Relaxed structures: I4/mcm Mo5Si3(110) on I4/mmm ZrH2(101)

3 cells of Mo5Si3(110) on 10 of ZrH2(101), with [1-11] along [010]; the film is strained by +2.9% and −3.5% in the plane and +0.8% along its normal. The learned potential PET-MAD placed the film on the substrate, for up to three pairs of terminations. DFT then relaxed up to 6 Å on each side of the interface, with the rest of the substrate held and the rest of the film rigid, and the same atoms of each slab alone.

The interface (80 H, 60 Mo, 36 Si and 40 Zr atoms), relaxed in r2SCAN+rVV10:
216
Lattice="-3.6955 -5.9639 0 12.9547 -5.9639 0 0 0 38.4" pbc="T T F"
H 6.859 -10.439 7.161
H 2.047 -7.457 7.161
H 5.377 -7.457 7.161
H 8.707 -7.457 7.161
H -2.765 -4.475 7.161
H 0.565 -4.475 7.161
H 3.895 -4.475 7.161
H 7.225 -4.475 7.161
H -0.918 -1.493 7.161
H 2.412 -1.493 7.161
Zr 5.226 -9.432 8.026
Zr 8.556 -9.432 8.026
Zr 0.414 -6.45 8.026
Zr 3.744 -6.45 8.026
Zr 7.074 -6.45 8.026
Zr 10.404 -6.45 8.026
Zr -1.069 -3.468 8.026
Zr 2.261 -3.468 8.026
Zr 5.591 -3.468 8.026
Zr 0.779 -0.486 8.026
H 8.358 -11.375 8.686
H 3.546 -8.393 8.686
H 6.876 -8.393 8.686
H 10.206 -8.393 8.686
H -1.266 -5.411 8.686
H 2.064 -5.411 8.686
H 5.394 -5.411 8.686
H 8.724 -5.411 8.686
H 0.581 -2.429 8.686
H 3.911 -2.429 8.686
H 5 -9.294 10.054
H 8.33 -9.294 10.054
H 0.187 -6.312 10.054
H 3.518 -6.312 10.054
H 6.848 -6.312 10.054
H 10.178 -6.312 10.054
H -1.295 -3.33 10.054
H 2.035 -3.33 10.054
H 5.365 -3.33 10.054
H 0.553 -0.348 10.054
Zr 8.139 -11.238 10.812
Zr 3.327 -8.256 10.812
Zr 6.657 -8.256 10.812
Zr 9.987 -8.256 10.812
Zr -1.485 -5.274 10.812
Zr 1.845 -5.274 10.812
Zr 5.175 -5.274 10.812
Zr 8.505 -5.274 10.812
Zr 0.363 -2.292 10.812
Zr 3.693 -2.292 10.812
H 6.476 -10.206 11.494
H 9.806 -10.207 11.494
H 1.663 -7.224 11.494
H 4.993 -7.224 11.494
H 8.323 -7.224 11.494
H 11.653 -7.224 11.494
H 0.181 -4.243 11.494
H 3.511 -4.243 11.494
H 6.841 -4.243 11.494
H 2.029 -1.261 11.494
H 7.969 -11.146 12.881
H 3.143 -8.16 12.893
H 6.463 -8.195 12.886
H 9.833 -8.164 12.88
H 5.017 -5.185 12.88
H 8.287 -5.202 12.887
H -1.625 -5.125 12.875
H 1.709 -5.136 12.878
H 0.213 -2.149 12.875
H 3.548 -2.147 12.88
Zr 8.134 -7.152 13.545
Zr 6.242 -10.169 13.568
Zr 9.646 -10.109 13.59
Zr 1.501 -7.081 13.595
Zr 4.788 -7.141 13.577
Zr 11.483 -7.125 13.601
Zr 0.028 -4.087 13.566
Zr 3.396 -4.085 13.577
Zr 6.643 -4.119 13.625
Zr 1.869 -1.08 13.565
H 7.962 -9.137 14.183
H 3.193 -6.065 14.244
H 6.495 -6.119 14.227
H 1.731 -3.058 14.184
H 9.804 -6.162 14.309
H -0.129 -6.038 14.294
H -1.638 -3.109 14.346
H 0.209 -0.13 14.273
H 4.62 -9.122 14.366
H 5.058 -3.05 14.386
H 6.098 -10.315 15.63
H 9.573 -10.092 15.643
H 8.078 -7.241 15.635
H 4.677 -7.066 15.616
H -0.002 -3.911 15.619
H 3.463 -3.948 15.621
H 1.866 -0.969 15.605
H 11.463 -7.107 15.707
H 1.491 -6.96 15.718
H 6.592 -4.123 15.715
H 6.13 -8.188 15.833
Zr 7.745 -9.204 16.245
Zr 6.454 -6.221 16.308
Zr 3.203 -5.863 16.338
Zr 1.792 -2.968 16.262
Zr -0.162 -5.797 16.408
Zr 9.69 -6.305 16.475
Zr -3.497 -6.033 16.464
Zr -1.693 -3.071 16.518
Zr 5.03 -2.925 16.637
Zr 4.576 -9.27 16.655
H 1.552 -4.89 16.737
H 5.015 -4.968 16.939
H 7.61 -11.108 16.988
H 8.079 -5.288 17.027
H 0.091 -2.139 17.013
H 3.355 -1.768 17.008
H 9.444 -8.3 17.063
H 3.107 -7.84 17.123
H -1.814 -4.958 17.227
Si 6.326 -8.047 18.585
Si 3.136 -4.026 18.612
Mo 6.854 -10.74 18.71
Mo 5.577 -5.215 18.742
Mo 0.522 -2.868 18.747
Mo 2.699 -1.332 18.732
Mo 9.005 -9.12 18.757
Mo 3.706 -7.031 18.769
Si 0.116 -0.1 18.983
Mo -1.597 -4.635 19.348
Mo 11.088 -7.436 19.485
Mo 8.12 -6.502 19.554
Mo 1.31 -5.555 19.551
Mo 5.063 -2.691 19.748
Mo 4.474 -9.474 19.756
Mo 7.078 -8.976 20.972
Mo 5.526 -7.068 21.004
Si -0.31 -6.704 21.035
Si 9.825 -5.432 21.013
Mo 3.925 -5.064 21.012
Si 6.489 -4.756 21.048
Si -0.165 -3.436 21.031
Mo 2.395 -3.123 20.986
Mo 8.631 -10.979 21.099
Si 9.626 -8.672 21.062
Si 2.975 -7.366 21.086
Mo 0.871 -1.097 21.11
Mo 4.414 -9.443 22.391
Mo 11.227 -7.449 22.386
Mo 8.152 -6.616 22.358
Mo 1.325 -5.486 22.369
Mo -1.744 -4.663 22.39
Mo 5.043 -2.676 22.398
Si 6.292 -8.038 23.284
Si 3.178 -4.072 23.294
Si 0.1 -0.078 23.337
Mo 8.85 -9.202 23.424
Mo 3.7 -6.855 23.436
Mo 5.775 -5.255 23.41
Mo 10.468 -4.845 23.406
Mo 0.616 -2.899 23.415
Mo 2.7 -1.298 23.421
Si 1.346 -7.047 24.433
Si 9.669 -7.048 24.435
Si -0.199 -5.06 24.435
Si 8.128 -5.059 24.433
Si -1.74 -3.071 24.433
Si 6.583 -3.072 24.435
Mo 5.239 -8.826 25.459
Mo 7.319 -7.259 25.457
Mo 12.021 -6.838 25.459
Mo -2.549 -5.271 25.457
Mo 2.153 -4.85 25.459
Mo 4.233 -3.283 25.457
Si 7.825 -10.028 25.583
Si 4.738 -6.052 25.583
Si 1.652 -2.076 25.583
Mo 9.68 -8.625 26.465
Mo 2.883 -7.458 26.461
Mo -0.188 -6.637 26.465
Mo 9.664 -5.47 26.461
Mo 6.594 -4.649 26.465
Mo -0.204 -3.482 26.461
Mo 8.59 -11.019 27.842
Mo 7.06 -9.041 27.842
Mo 5.504 -7.043 27.842
Mo 3.974 -5.065 27.842
Mo 2.417 -3.067 27.842
Mo 0.887 -1.089 27.842
Si 4.53 -9.397 27.855
Si 11.311 -7.409 27.855
Si 8.04 -6.689 27.854
Si 1.443 -5.421 27.855
Si -1.828 -4.701 27.854
Si 4.954 -2.713 27.854
Mo 9.66 -8.642 29.25
Mo 2.911 -7.445 29.25
Mo -0.208 -6.654 29.25
Mo 9.693 -5.457 29.25
Mo 6.574 -4.666 29.25
Mo -0.175 -3.47 29.25
Si 7.831 -10.033 30.245
Mo 5.243 -8.833 30.22
Mo 7.336 -7.26 30.22
Mo 12.025 -6.845 30.22
Si 4.745 -6.057 30.245
Mo -2.533 -5.272 30.22
Mo 2.157 -4.857 30.22
Mo 4.249 -3.284 30.22
Si 1.658 -2.082 30.245
Si 1.349 -7.051 31.266
Si 9.679 -7.046 31.274
Si -0.189 -5.058 31.274
Si 8.131 -5.063 31.266
Si -1.737 -3.075 31.266
Si 6.593 -3.07 31.274

The strained slab of I4/mcm Mo5Si3(110) alone (60 Mo and 36 Si atoms), relaxed in r2SCAN+rVV10:
96
Lattice="-3.6955 -5.9639 0 12.9547 -5.9639 0 0 0 25.92" pbc="T T F"
Si 6.29 -8.053 6.597
Si 3.204 -4.077 6.597
Si 0.117 -0.101 6.597
Mo 6.859 -10.779 6.816
Mo 8.804 -9.304 6.817
Mo 3.773 -6.803 6.816
Mo 5.719 -5.328 6.817
Mo 0.686 -2.828 6.816
Mo 2.632 -1.352 6.817
Mo 4.408 -9.458 7.642
Mo 11.19 -7.47 7.642
Mo 8.172 -6.646 7.641
Mo 1.322 -5.482 7.642
Mo -1.696 -4.658 7.641
Mo 5.086 -2.67 7.641
Mo 8.63 -11.046 9.024
Mo 7.035 -9.034 9.024
Mo 5.544 -7.07 9.024
Mo 3.949 -5.058 9.024
Mo 2.457 -3.095 9.024
Mo 0.862 -1.082 9.024
Si 9.574 -8.683 9.057
Si 3.005 -7.421 9.058
Si -0.294 -6.695 9.057
Si 9.787 -5.433 9.058
Si 6.488 -4.707 9.057
Si -0.081 -3.445 9.058
Mo 4.431 -9.455 10.394
Mo 11.212 -7.467 10.394
Mo 8.147 -6.65 10.393
Mo 1.344 -5.479 10.394
Mo -1.721 -4.661 10.393
Mo 5.061 -2.674 10.393
Si 6.288 -8.052 11.309
Si 3.202 -4.076 11.309
Si 0.116 -0.101 11.309
Mo 8.871 -9.249 11.435
Mo 3.707 -6.856 11.437
Mo 5.784 -5.273 11.436
Mo 10.489 -4.868 11.438
Mo 0.621 -2.88 11.438
Mo 2.698 -1.297 11.435
Si 1.354 -7.058 12.453
Si 9.678 -7.059 12.454
Si -0.19 -5.071 12.454
Si 8.136 -5.07 12.453
Si -1.732 -3.082 12.453
Si 6.591 -3.083 12.454
Mo 5.247 -8.837 13.479
Mo 7.328 -7.269 13.477
Mo 12.029 -6.849 13.479
Mo -2.541 -5.282 13.477
Mo 2.161 -4.861 13.479
Mo 4.241 -3.294 13.477
Si 7.833 -10.039 13.603
Si 4.747 -6.063 13.603
Si 1.66 -2.087 13.603
Mo 9.688 -8.636 14.484
Mo 2.891 -7.469 14.48
Mo -0.18 -6.648 14.484
Mo 9.673 -5.481 14.48
Mo 6.602 -4.66 14.484
Mo -0.195 -3.493 14.48
Mo 8.598 -11.03 15.861
Si 4.538 -9.408 15.875
Mo 7.069 -9.052 15.862
Si 11.32 -7.42 15.875
Mo 5.512 -7.054 15.861
Si 8.049 -6.699 15.874
Si 1.452 -5.432 15.875
Mo 3.982 -5.076 15.862
Si -1.82 -4.712 15.874
Mo 2.426 -3.078 15.861
Si 4.962 -2.724 15.874
Mo 0.896 -1.1 15.862
Mo 9.669 -8.653 17.27
Mo 2.92 -7.456 17.27
Mo -0.2 -6.665 17.27
Mo 9.701 -5.468 17.27
Mo 6.582 -4.677 17.27
Mo -0.167 -3.48 17.27
Mo 5.252 -8.844 18.24
Mo 7.344 -7.271 18.24
Mo 12.034 -6.856 18.24
Mo -2.524 -5.283 18.24
Mo 2.165 -4.868 18.24
Mo 4.258 -3.295 18.24
Si 7.839 -10.044 18.265
Si 4.753 -6.068 18.265
Si 1.667 -2.092 18.265
Si 1.358 -7.062 19.286
Si 9.688 -7.057 19.294
Si -0.181 -5.069 19.294
Si 8.14 -5.074 19.286
Si -1.728 -3.086 19.286
Si 6.601 -3.081 19.294

The interface (80 H, 60 Mo, 36 Si and 40 Zr atoms), relaxed in r2SCAN+rVV10:
216
Lattice="-3.6955 -5.9639 0 12.9547 -5.9639 0 0 0 38.4" pbc="T T F"
H 6.859 -10.439 7.01
H 2.047 -7.457 7.01
H 5.377 -7.457 7.01
H 8.707 -7.457 7.01
H -2.765 -4.475 7.01
H 0.565 -4.475 7.01
H 3.895 -4.475 7.01
H 7.225 -4.475 7.01
H -0.918 -1.493 7.01
H 2.412 -1.493 7.01
Zr 5.226 -9.432 7.875
Zr 8.556 -9.432 7.875
Zr 0.414 -6.45 7.875
Zr 3.744 -6.45 7.875
Zr 7.074 -6.45 7.875
Zr 10.404 -6.45 7.875
Zr -1.069 -3.468 7.875
Zr 2.261 -3.468 7.875
Zr 5.591 -3.468 7.875
Zr 0.779 -0.486 7.875
H 8.358 -11.375 8.534
H 3.546 -8.393 8.534
H 6.876 -8.393 8.534
H 10.206 -8.393 8.534
H -1.266 -5.411 8.534
H 2.064 -5.411 8.534
H 5.394 -5.411 8.534
H 8.724 -5.411 8.534
H 0.581 -2.429 8.534
H 3.911 -2.429 8.534
H 5 -9.294 9.903
H 8.33 -9.294 9.903
H 0.187 -6.312 9.903
H 3.518 -6.312 9.903
H 6.848 -6.312 9.903
H 10.178 -6.312 9.903
H -1.295 -3.33 9.903
H 2.035 -3.33 9.903
H 5.365 -3.33 9.903
H 0.553 -0.348 9.903
Zr 8.139 -11.238 10.661
Zr 3.327 -8.256 10.661
Zr 6.657 -8.256 10.661
Zr 9.987 -8.256 10.661
Zr -1.485 -5.274 10.661
Zr 1.845 -5.274 10.661
Zr 5.175 -5.274 10.661
Zr 8.505 -5.274 10.661
Zr 0.363 -2.292 10.661
Zr 3.693 -2.292 10.661
H 6.476 -10.206 11.343
H 9.806 -10.207 11.343
H 1.663 -7.224 11.343
H 4.993 -7.224 11.343
H 8.323 -7.224 11.343
H 11.653 -7.224 11.343
H 0.181 -4.243 11.343
H 3.511 -4.243 11.343
H 6.841 -4.243 11.343
H 2.029 -1.261 11.343
H 7.97 -11.115 12.727
H 9.832 -8.169 12.728
H 3.098 -8.133 12.728
H 6.484 -8.122 12.72
H -1.663 -5.182 12.7
H 1.65 -5.206 12.732
H 4.966 -5.162 12.713
H 8.338 -5.134 12.727
H 0.182 -2.207 12.727
H 3.492 -2.21 12.743
Zr 6.306 -10.04 13.44
Zr 4.741 -7.106 13.38
Zr 8.186 -7.112 13.408
Zr 11.461 -7.108 13.422
Zr -0.004 -4.153 13.441
Zr 6.603 -4.092 13.386
Zr 1.833 -1.158 13.446
Zr 9.62 -10.076 13.474
Zr 1.435 -7.151 13.482
Zr 3.303 -4.164 13.45
H 6.495 -6.096 13.891
H 4.615 -9.072 14.103
H 9.844 -6.056 14.118
H 1.668 -3.139 14.118
H 0.13 -0.156 14.061
H 7.998 -9.028 14.197
H -0.161 -6.149 14.195
H 3.12 -6.115 14.167
H -1.648 -3.094 14.18
H 4.952 -3.146 14.225
H -1.913 -5.348 14.871
H 4.619 -7.093 15.434
H 8.172 -7.036 15.413
H 6.527 -4.032 15.415
H 6.338 -9.893 15.513
H 11.407 -6.996 15.485
H -0.159 -4.201 15.498
H 3.165 -4.179 15.543
H 1.738 -1.306 15.543
H 9.526 -9.914 15.566
H 1.335 -7.224 15.628
Zr 6.381 -6.068 15.911
Zr -3.494 -6.03 16.143
Zr 4.596 -9.017 16.24
Zr 1.479 -3.2 16.216
Zr 9.853 -5.849 16.255
Zr -1.675 -2.958 16.326
Zr -0.353 -6.212 16.351
Zr 2.956 -6.162 16.379
H 8.099 -5.02 16.382
Zr 7.931 -8.845 16.536
H 4.698 -5.165 16.469
Zr 4.873 -3.189 16.492
H -0.001 -1.979 16.745
H 6.135 -7.876 16.773
H 7.967 -10.887 16.957
H 1.218 -5.103 17.023
H 2.907 -8.115 17.053
H 9.82 -7.776 17.06
H 3.123 -2.26 17.114
Si -1.979 -4.928 17.987
Si 7.943 -6.698 18.102
Si 6.452 -4.718 18.099
Si 6.065 -9.826 18.679
Mo 8.54 -11.063 18.795
Mo 5.531 -7.001 18.828
Mo 0.474 -4.608 18.778
Si -0.053 -1.941 18.768
Mo 3.465 -8.479 18.933
Mo 10.319 -6.832 18.888
Mo 2.565 -2.968 18.862
Si 3.054 -5.718 18.981
Mo 1.121 -7.182 19.701
Mo -1.935 -6.493 19.823
Mo 7.91 -8.477 19.853
Mo 4.879 -4.335 19.896
Mo -1.899 -3.303 19.86
Mo 7.995 -5.174 20.014
Si 9.362 -10.452 21.191
Mo 5.346 -8.826 21.16
Si 9.6 -7.243 21.239
Mo 3.774 -6.788 21.238
Mo 12.123 -6.843 21.187
Si 6.279 -6.476 21.23
Si -0.246 -5.227 21.167
Mo 10.525 -4.853 21.174
Mo 2.254 -4.809 21.237
Mo 0.692 -2.845 21.19
Si 3.239 -2.465 21.197
Si 6.467 -3.111 21.265
Mo 7.958 -8.423 22.608
Mo 1.147 -7.206 22.57
Mo -1.89 -6.42 22.57
Mo 7.911 -5.254 22.639
Mo 4.862 -4.402 22.613
Mo -1.936 -3.268 22.592
Si 6.091 -9.805 23.466
Si 3.01 -5.827 23.504
Si -0.071 -1.854 23.476
Mo 8.679 -11.008 23.61
Mo 3.518 -8.604 23.612
Mo 5.593 -7.032 23.61
Mo 10.3 -6.616 23.612
Mo 0.431 -4.628 23.612
Mo 2.507 -3.056 23.61
Si 9.486 -8.811 24.637
Si -0.382 -6.823 24.637
Si 7.945 -6.823 24.634
Si -1.923 -4.835 24.634
Si 6.4 -4.835 24.637
Si 4.858 -2.847 24.634
Mo 7.136 -9.022 25.659
Mo 1.97 -6.614 25.661
Mo 4.05 -5.046 25.659
Mo 8.751 -4.626 25.661
Mo -1.117 -2.638 25.661
Mo 0.963 -1.07 25.659
Si 4.555 -7.816 25.785
Si 11.337 -5.828 25.785
Si 1.469 -3.84 25.785
Mo 9.496 -10.385 26.674
Mo 9.482 -7.237 26.669
Mo 6.41 -6.409 26.674
Mo -0.386 -5.248 26.669
Mo 6.396 -3.261 26.669
Mo 3.323 -2.433 26.674
Si 7.877 -8.481 28.031
Si 1.24 -7.154 28.035
Si -1.991 -6.493 28.031
Si 8.021 -5.166 28.035
Si 4.791 -4.505 28.031
Si -1.847 -3.178 28.035
Mo 6.892 -10.811 28.059
Mo 5.307 -8.801 28.056
Mo 3.806 -6.835 28.059
Mo 12.088 -6.813 28.056
Mo 2.22 -4.825 28.056
Mo 0.72 -2.86 28.059
Mo 9.566 -10.487 29.455
Mo 9.421 -7.141 29.455
Mo 6.48 -6.511 29.455
Mo -0.447 -5.153 29.455
Mo 6.335 -3.165 29.455
Mo 3.394 -2.535 29.455
Mo 7.158 -9.023 30.346
Mo 1.973 -6.625 30.349
Mo 4.071 -5.047 30.346
Mo 8.754 -4.637 30.349
Mo -1.114 -2.649 30.349
Mo 0.985 -1.071 30.346
Si 4.566 -7.827 30.44
Si 11.348 -5.839 30.44
Si 1.48 -3.852 30.44
Si 9.501 -8.814 31.311
Si -0.368 -6.826 31.311
Si 6.414 -4.838 31.311

The strained slab of I4/mcm Mo5Si3(110) alone (60 Mo and 36 Si atoms), relaxed in r2SCAN+rVV10:
96
Lattice="-3.6955 -5.9639 0 12.9547 -5.9639 0 0 0 26.88" pbc="T T F"
Si 7.851 -7.475 6.734
Si -2.017 -5.487 6.734
Si 4.765 -3.499 6.734
Si 2.918 -6.481 7.574
Si 9.7 -4.493 7.574
Si -0.168 -2.505 7.574
Mo 5.514 -7.664 7.764
Mo 10.189 -7.287 7.764
Mo 12.296 -5.676 7.764
Mo 0.32 -5.299 7.765
Mo 2.428 -3.688 7.765
Mo 7.103 -3.311 7.764
Mo 7.955 -9.131 8.615
Mo 0.967 -7.806 8.615
Mo 7.749 -5.818 8.615
Mo 4.868 -5.155 8.615
Mo -2.119 -3.83 8.615
Mo 1.782 -1.179 8.615
Mo 5.268 -9.475 9.982
Mo 3.653 -7.462 9.982
Mo 2.182 -5.499 9.982
Mo 10.435 -5.474 9.982
Mo 0.567 -3.486 9.982
Mo -0.905 -1.523 9.982
Si 9.303 -11.118 10.053
Si 9.487 -7.807 10.053
Si 6.216 -7.142 10.053
Si -0.381 -5.819 10.053
Si 6.401 -3.831 10.053
Si 3.13 -3.166 10.053
Mo 7.865 -9.062 11.383
Mo 1.056 -7.875 11.383
Mo 7.838 -5.887 11.383
Mo 4.778 -5.087 11.383
Mo -2.03 -3.9 11.383
Mo 1.692 -1.111 11.383
Si 2.917 -6.481 12.286
Si 9.699 -4.493 12.286
Si -0.169 -2.505 12.286
Mo 5.499 -7.683 12.412
Mo 10.206 -7.267 12.414
Mo 12.281 -5.696 12.412
Mo 0.337 -5.279 12.414
Mo 2.413 -3.708 12.412
Mo 7.119 -3.291 12.414
Si 9.392 -9.462 13.438
Si 7.851 -7.474 13.436
Si -2.017 -5.486 13.436
Si 6.306 -5.486 13.438
Si 4.764 -3.498 13.436
Si 3.22 -1.51 13.438
Mo 7.042 -9.673 14.461
Mo 1.876 -7.265 14.463
Mo 3.956 -5.697 14.461
Mo 8.658 -5.277 14.463
Mo -1.211 -3.289 14.463
Mo 0.869 -1.721 14.461
Si 4.461 -8.467 14.587
Si 11.243 -6.479 14.587
Si 1.375 -4.491 14.587
Mo 9.402 -11.036 15.475
Mo 9.389 -7.887 15.471
Mo 6.316 -7.06 15.475
Mo -0.48 -5.899 15.471
Mo 6.302 -3.912 15.471
Mo 3.229 -3.084 15.475
Si 7.783 -9.132 16.833
Si 1.146 -7.805 16.837
Si 7.928 -5.817 16.837
Si 4.697 -5.156 16.833
Si -1.941 -3.829 16.837
Si 1.61 -1.18 16.833
Mo 5.213 -9.452 16.858
Mo 3.712 -7.486 16.861
Mo 11.995 -7.465 16.858
Mo 2.126 -5.476 16.858
Mo 10.494 -5.499 16.861
Mo 0.626 -3.511 16.861
Mo 9.473 -11.138 18.257
Mo 9.327 -7.792 18.257
Mo 6.386 -7.162 18.257
Mo -0.541 -5.804 18.257
Mo 6.241 -3.816 18.257
Mo 3.3 -3.186 18.257
Mo 7.064 -9.674 19.148
Mo 3.977 -5.698 19.148
Mo 0.891 -1.722 19.148
Si 4.472 -8.478 19.242
Mo 1.879 -7.276 19.151
Si 11.254 -6.49 19.242
Mo 8.661 -5.288 19.151
Si 1.386 -4.503 19.242
Mo -1.208 -3.3 19.151
Si 9.407 -9.465 20.113
Si 6.32 -5.489 20.113
Si 3.234 -1.513 20.113

The interface (80 H, 60 Mo, 36 Si and 40 Zr atoms), relaxed in r2SCAN+rVV10:
216
Lattice="-3.6955 -5.9639 0 12.9547 -5.9639 0 0 0 38.4" pbc="T T F"
H 6.859 -10.439 7.229
H 2.047 -7.457 7.229
H 5.377 -7.457 7.229
H 8.707 -7.457 7.229
H -2.765 -4.475 7.229
H 0.565 -4.475 7.229
H 3.895 -4.475 7.229
H 7.225 -4.475 7.229
H -0.918 -1.493 7.229
H 2.412 -1.493 7.229
Zr 5.226 -9.432 8.094
Zr 8.556 -9.432 8.094
Zr 0.414 -6.45 8.094
Zr 3.744 -6.45 8.094
Zr 7.074 -6.45 8.094
Zr 10.404 -6.45 8.094
Zr -1.069 -3.468 8.094
Zr 2.261 -3.468 8.094
Zr 5.591 -3.468 8.094
Zr 0.779 -0.486 8.094
H 8.358 -11.375 8.753
H 3.546 -8.393 8.753
H 6.876 -8.393 8.753
H 10.206 -8.393 8.753
H -1.266 -5.411 8.753
H 2.064 -5.411 8.753
H 5.394 -5.411 8.753
H 8.724 -5.411 8.753
H 0.581 -2.429 8.753
H 3.911 -2.429 8.753
H 5 -9.294 10.122
H 8.33 -9.294 10.122
H 0.187 -6.312 10.122
H 3.518 -6.312 10.122
H 6.848 -6.312 10.122
H 10.178 -6.312 10.122
H -1.295 -3.33 10.122
H 2.035 -3.33 10.122
H 5.365 -3.33 10.122
H 0.553 -0.348 10.122
Zr 8.139 -11.238 10.88
Zr 3.327 -8.256 10.88
Zr 6.657 -8.256 10.88
Zr 9.987 -8.256 10.88
Zr -1.485 -5.274 10.88
Zr 1.845 -5.274 10.88
Zr 5.175 -5.274 10.88
Zr 8.505 -5.274 10.88
Zr 0.363 -2.292 10.88
Zr 3.693 -2.292 10.88
H 6.476 -10.206 11.562
H 9.806 -10.207 11.562
H 1.663 -7.224 11.562
H 4.993 -7.224 11.562
H 8.323 -7.224 11.562
H 11.653 -7.224 11.562
H 0.181 -4.243 11.562
H 3.511 -4.243 11.562
H 6.841 -4.243 11.562
H 2.029 -1.261 11.562
H 9.845 -8.126 12.949
H 0.198 -2.196 12.944
H 3.526 -2.22 12.949
H 7.978 -11.104 12.951
H 3.184 -8.145 12.968
H 6.493 -8.1 12.966
H -1.659 -5.183 12.958
H 1.687 -5.183 12.959
H 5.02 -5.168 12.96
H 8.373 -5.14 12.951
Zr 9.618 -10.079 13.638
Zr 8.163 -7.088 13.639
Zr 11.526 -7.076 13.629
Zr 0.016 -4.138 13.612
Zr 6.695 -4.128 13.648
Zr 1.833 -1.183 13.64
Zr 6.329 -10.03 13.658
Zr 1.502 -7.118 13.651
Zr 4.809 -7.087 13.715
Zr 3.324 -4.174 13.698
H -0.153 -6.101 14.262
H 9.864 -6.063 14.288
H -1.623 -3.102 14.251
H 5.04 -3.124 14.285
H 4.668 -9.06 14.434
H 8.014 -9.038 14.379
H -3.454 -6.069 14.418
H 3.146 -6.128 14.433
H 6.533 -6.084 14.399
H 1.689 -3.149 14.405
H 9.563 -10.005 15.747
H 6.378 -9.918 15.733
H 1.403 -7.127 15.727
H 8.124 -7.05 15.674
H 11.566 -6.996 15.737
H 0.015 -4.111 15.654
H 6.63 -4.119 15.7
H 1.704 -1.2 15.747
H 3.191 -4.215 15.823
H 4.722 -7.045 15.862
H -1.891 -5.032 16.156
Zr -0.317 -6.119 16.346
Zr 9.874 -5.913 16.346
Zr -1.605 -3.042 16.323
H 8.168 -5.03 16.418
Zr 4.918 -3.201 16.355
Zr 6.461 -6.067 16.511
Zr 4.691 -9.052 16.594
H 9.774 -7.888 16.64
Zr 1.591 -3.071 16.604
Zr 8.056 -8.947 16.67
H 2.942 -8.126 16.71
Zr -3.468 -6.064 16.711
Zr 2.998 -6.114 16.86
H 1.339 -5.051 16.935
H 3.318 -2.13 16.93
H 7.844 -10.974 17.044
H 6.338 -7.994 16.998
H 4.743 -5.074 17.369
H -0.064 -2.073 17.368
Si 10.163 -8.781 18.649
Si 8.588 -6.689 18.562
Si -1.032 -4.633 18.57
Si 7.235 -4.535 18.593
Si 2.073 -8.481 18.73
Si 0.622 -6.558 18.73
Mo 5.957 -10.375 19.414
Mo 4.798 -4.783 19.406
Si 2.294 -3.596 19.406
Mo -0.311 -2.357 19.413
Si 5.395 -7.626 19.483
Si 12.195 -5.633 19.532
Mo 1.822 -0.859 19.489
Mo 7.928 -8.831 19.735
Mo 2.882 -6.378 19.758
Mo 10.311 -7.002 20.542
Mo 3.591 -9.007 20.65
Mo 7.182 -6.173 20.586
Mo -2.591 -4.285 20.643
Mo 4.128 -2.25 20.641
Mo 0.471 -4.932 20.652
Mo 7.747 -10.581 21.936
Mo 6.158 -8.573 21.935
Mo 4.645 -6.619 21.93
Si -1.162 -6.291 21.937
Si 8.927 -4.972 21.902
Mo 3.06 -4.597 21.923
Si 5.576 -4.281 21.921
Si -1.001 -2.914 21.918
Mo 1.549 -2.647 21.876
Mo -0.009 -0.626 21.888
Si 8.718 -8.22 21.996
Si 2.084 -6.964 22.022
Mo 10.339 -7 23.341
Mo 7.272 -6.189 23.331
Mo 3.534 -9.013 23.351
Mo 0.444 -5.02 23.366
Mo -2.595 -4.202 23.354
Mo 4.158 -2.222 23.377
Si 8.484 -11.569 24.217
Si 5.398 -7.593 24.217
Si 2.311 -3.617 24.217
Mo 5.905 -10.37 24.343
Mo 7.98 -8.798 24.341
Mo 2.819 -6.394 24.343
Mo 4.894 -4.822 24.341
Mo -0.268 -2.418 24.343
Mo 1.808 -0.847 24.341
Si 10.332 -8.589 25.366
Si 0.464 -6.601 25.366
Si 8.787 -6.601 25.368
Si -1.081 -4.613 25.368
Si 7.246 -4.613 25.366
Si 5.701 -2.625 25.368
Mo 9.529 -10.784 26.392
Mo 4.357 -8.384 26.391
Mo 6.442 -6.808 26.392
Mo 11.139 -6.396 26.391
Mo 1.27 -4.409 26.391
Mo 3.356 -2.832 26.392
Si 6.942 -9.58 26.483
Si 3.855 -5.604 26.483
Si 0.769 -1.628 26.483
Mo 8.799 -8.176 27.412
Mo 2.003 -7.015 27.407
Mo -1.069 -6.188 27.412
Mo 8.785 -5.027 27.407
Mo 5.713 -4.2 27.412
Mo -1.084 -3.039 27.407
Mo 7.697 -10.559 28.779
Si 10.238 -10.212 28.752
Si 3.656 -8.955 28.754
Mo 6.193 -8.608 28.782
Si 10.438 -6.967 28.754
Mo 4.61 -6.583 28.779
Si 7.151 -6.236 28.752
Si 0.57 -4.979 28.754
Mo 3.106 -4.633 28.782
Mo 1.524 -2.607 28.779
Si 4.065 -2.26 28.752
Mo 0.02 -0.657 28.782
Mo 8.789 -8.178 30.149
Mo 2.024 -7.018 30.146
Mo -1.079 -6.19 30.149
Mo 8.806 -5.031 30.146
Mo 5.703 -4.202 30.149
Mo -1.062 -3.043 30.146
Mo 9.456 -10.834 30.982
Mo 4.443 -8.344 30.988
Mo 6.37 -6.858 30.982
Mo 11.224 -6.356 30.988
Mo 1.356 -4.369 30.988
Mo 3.284 -2.882 30.982
Si 6.952 -9.591 31.193
Si 3.866 -5.615 31.193
Si 0.78 -1.639 31.193
